Relaxed structures: Fm-3m Al(100) on I-42d CdSiAs2(110)

12 cells of Al(100) on 2 of CdSiAs2(110), with [011] along [1-10]; the film is strained by −1.1% and −3.0% in the plane and +2.4% along its normal. The learned potential PET-MAD placed the film on the substrate, for up to three pairs of terminations. DFT then relaxed up to 6 Å on each side of the interface, with the rest of the substrate held and the rest of the film rigid, and the same atoms of each slab alone.

The interface (Al72As44Cd22Si22), relaxed in r2SCAN+rVV10:
160
Lattice="5.0663 6.6295 0 -8.675 6.6295 0 0 0 48" pbc="T T F"
As -4.194 6.015 7.033
As 2.677 6.015 7.033
As -0.189 2.437 7.528
As -1.994 9.067 7.528
Cd -4.653 3.59 7.928
Cd 2.218 3.59 7.928
Si -2.309 6.768 7.984
Si 4.561 6.768 7.984
As -0.794 5.722 9.414
As -2.598 12.351 9.414
Cd -5.139 6.607 9.502
Cd 1.731 6.607 9.502
Si -0.937 3.349 9.572
Si -2.742 9.979 9.572
As -3.169 2.596 9.832
As -4.973 9.225 9.832
As 0.249 2.643 11.521
As -1.556 9.272 11.521
Si 2.505 3.314 11.718
Cd -8.656 6.646 11.708
Cd -1.786 6.646 11.708
Si 0.701 9.943 11.718
As -4.251 5.673 11.849
As 2.62 5.673 11.849
As -5.16 8.982 13.613
As 1.711 8.982 13.613
Cd -0.902 3.315 13.782
Si -5.24 6.63 13.782
Si 1.631 6.63 13.782
Cd -2.706 9.944 13.782
As -7.488 5.935 13.951
As -0.618 5.935 13.951
As -4.053 5.935 15.699
As 2.818 5.935 15.699
Si 0 0 15.868
Cd -4.337 3.315 15.868
Cd 2.533 3.315 15.868
Si -1.804 6.63 15.868
As 0.08 2.352 16.037
As -1.724 8.982 16.037
As -0.822 5.667 17.785
As -2.627 12.296 17.785
Si -0.902 3.315 17.954
Cd -5.24 6.63 17.954
Cd 1.631 6.63 17.954
Si -2.706 9.944 17.954
As -3.151 2.62 18.122
As -4.955 9.249 18.122
As 0.285 2.62 19.871
As -1.52 9.249 19.871
Cd 0 0 20.04
Si -4.337 3.315 20.04
Si 2.533 3.315 20.04
Cd -1.804 6.63 20.04
As -4.258 5.667 20.208
As 2.613 5.667 20.208
As -5.16 8.982 21.957
As 1.711 8.982 21.957
Cd -0.902 3.315 22.126
Si -5.24 6.63 22.126
Si 1.631 6.63 22.126
Cd -2.706 9.944 22.126
As -7.488 5.935 22.294
As -0.618 5.935 22.294
As -4.023 5.892 24.009
As 2.803 5.952 24.059
Si -0.013 0.021 24.203
Cd 2.524 3.335 24.198
Si -1.799 6.654 24.208
Cd 0.736 9.908 24.219
As 0.077 2.373 24.38
As -1.725 9.001 24.367
As -2.629 12.311 26.112
As -0.846 5.699 26.154
Cd -5.255 6.668 26.167
Si -0.947 3.342 26.279
Cd 1.624 6.66 26.323
Si -2.718 9.949 26.286
As -4.94 9.235 26.425
As -3.173 2.638 26.496
As 0.24 2.674 28.213
As -1.489 9.259 28.208
Si -4.287 3.449 28.432
Cd -1.847 6.552 28.435
Si -6.092 9.81 28.4
Cd -3.607 13.242 28.359
As 2.598 5.537 28.554
As -4.589 5.817 28.588
Al -2.417 9.407 30.607
Al 0.281 3.643 30.669
Al -6.016 8.758 30.711
Al -4.479 11.084 30.689
Al -3.509 3.027 30.754
Al -5.654 4.895 30.792
Al 1.867 6.038 30.836
Al -3.898 7.076 30.77
Al -0.292 7.59 30.838
Al -1.357 1.489 30.918
Al -1.785 5.29 30.889
Al -7.771 6.564 30.913
Al 2.255 4.03 32.703
Al -0.424 9.546 32.742
Al 0.611 1.845 32.803
Al -3.759 5.099 32.763
Al 0.078 5.668 32.846
Al 3.935 6.22 32.816
Al -5.881 6.82 32.797
Al -2.102 7.358 32.83
Al -4.229 9.046 32.816
Al -2.557 11.203 32.81
Al -1.599 3.438 32.859
Al 1.749 7.903 32.882
Al -1.357 1.542 34.849
Al -3.546 3.206 34.839
Al 0.333 3.76 34.817
Al -5.708 4.863 34.801
Al -1.859 5.408 34.846
Al 2.01 5.949 34.825
Al -7.861 6.523 34.833
Al -4.016 7.068 34.823
Al -6.178 8.733 34.824
Al -2.318 9.282 34.848
Al -4.5 10.929 34.821
Al -0.165 7.63 34.851
Al 0.562 1.821 36.882
Al -1.606 3.478 36.882
Al 2.251 4.031 36.882
Al -3.775 5.136 36.882
Al 0.082 5.688 36.882
Al 3.94 6.241 36.882
Al -5.944 6.793 36.882
Al -2.086 7.346 36.882
Al 1.771 7.898 36.882
Al -4.255 9.003 36.882
Al -0.398 9.555 36.882
Al -2.566 11.213 36.882
Al -1.366 1.545 38.931
Al -3.535 3.203 38.931
Al 0.323 3.755 38.931
Al -5.704 4.86 38.931
Al -1.846 5.412 38.931
Al 2.011 5.965 38.931
Al -7.872 6.517 38.931
Al -4.015 7.07 38.931
Al -0.157 7.622 38.931
Al -6.184 8.727 38.931
Al -2.326 9.28 38.931
Al -4.495 10.937 38.931
Al 0.564 1.82 40.991
Al -1.605 3.477 40.991
Al 2.253 4.03 40.991
Al -3.774 5.135 40.991
Al 0.084 5.687 40.991
Al 3.942 6.24 40.991
Al -5.942 6.792 40.991
Al -2.085 7.344 40.991
Al 1.773 7.897 40.991
Al -4.253 9.002 40.991
Al -0.396 9.554 40.991
Al -2.565 11.212 40.991

The strained slab of Fm-3m Al(100) alone (Al72), relaxed in r2SCAN+rVV10:
72
Lattice="5.0663 6.6295 0 -8.675 6.6295 0 0 0 24" pbc="T T F"
Al -1.367 1.554 6.951
Al -3.535 3.211 6.951
Al 0.322 3.764 6.951
Al -5.704 4.869 6.951
Al -1.847 5.421 6.951
Al 2.011 5.974 6.951
Al -7.873 6.526 6.951
Al -4.015 7.079 6.951
Al -0.158 7.631 6.951
Al -6.184 8.736 6.951
Al -2.327 9.288 6.951
Al -4.495 10.946 6.951
Al 0.562 1.83 8.996
Al -1.607 3.487 8.996
Al 2.251 4.04 8.996
Al -3.776 5.145 8.996
Al 0.082 5.697 8.996
Al 3.939 6.25 8.996
Al -5.944 6.802 8.996
Al -2.087 7.355 8.996
Al 1.771 7.907 8.996
Al -4.256 9.012 8.996
Al -0.398 9.564 8.996
Al -2.567 11.222 8.996
Al -1.367 1.554 10.993
Al -3.536 3.211 10.993
Al 0.322 3.764 10.993
Al -5.705 4.869 10.993
Al -1.847 5.421 10.993
Al 2.01 5.973 10.993
Al -7.873 6.526 10.993
Al -4.016 7.078 10.993
Al -0.158 7.631 10.993
Al -6.185 8.736 10.993
Al -2.327 9.288 10.993
Al -4.496 10.945 10.993
Al 0.561 1.83 13.021
Al -1.608 3.487 13.021
Al 2.25 4.04 13.021
Al -3.777 5.145 13.021
Al 0.081 5.697 13.021
Al 3.939 6.25 13.021
Al -5.945 6.802 13.021
Al -2.088 7.354 13.021
Al 1.77 7.907 13.021
Al -4.256 9.012 13.021
Al -0.399 9.564 13.021
Al -2.568 11.222 13.021
Al -1.367 1.554 15.07
Al -3.536 3.212 15.07
Al 0.321 3.764 15.07
Al -5.705 4.869 15.07
Al -1.847 5.421 15.07
Al 2.01 5.974 15.07
Al -7.874 6.526 15.07
Al -4.016 7.079 15.07
Al -0.159 7.631 15.07
Al -6.185 8.736 15.07
Al -2.327 9.289 15.07
Al -4.496 10.946 15.07
Al 0.563 1.829 17.13
Al -1.606 3.486 17.13
Al 2.252 4.038 17.13
Al -3.775 5.144 17.13
Al 0.083 5.696 17.13
Al 3.94 6.248 17.13
Al -5.943 6.801 17.13
Al -2.086 7.353 17.13
Al 1.772 7.906 17.13
Al -4.255 9.011 17.13
Al -0.397 9.563 17.13
Al -2.566 11.22 17.13
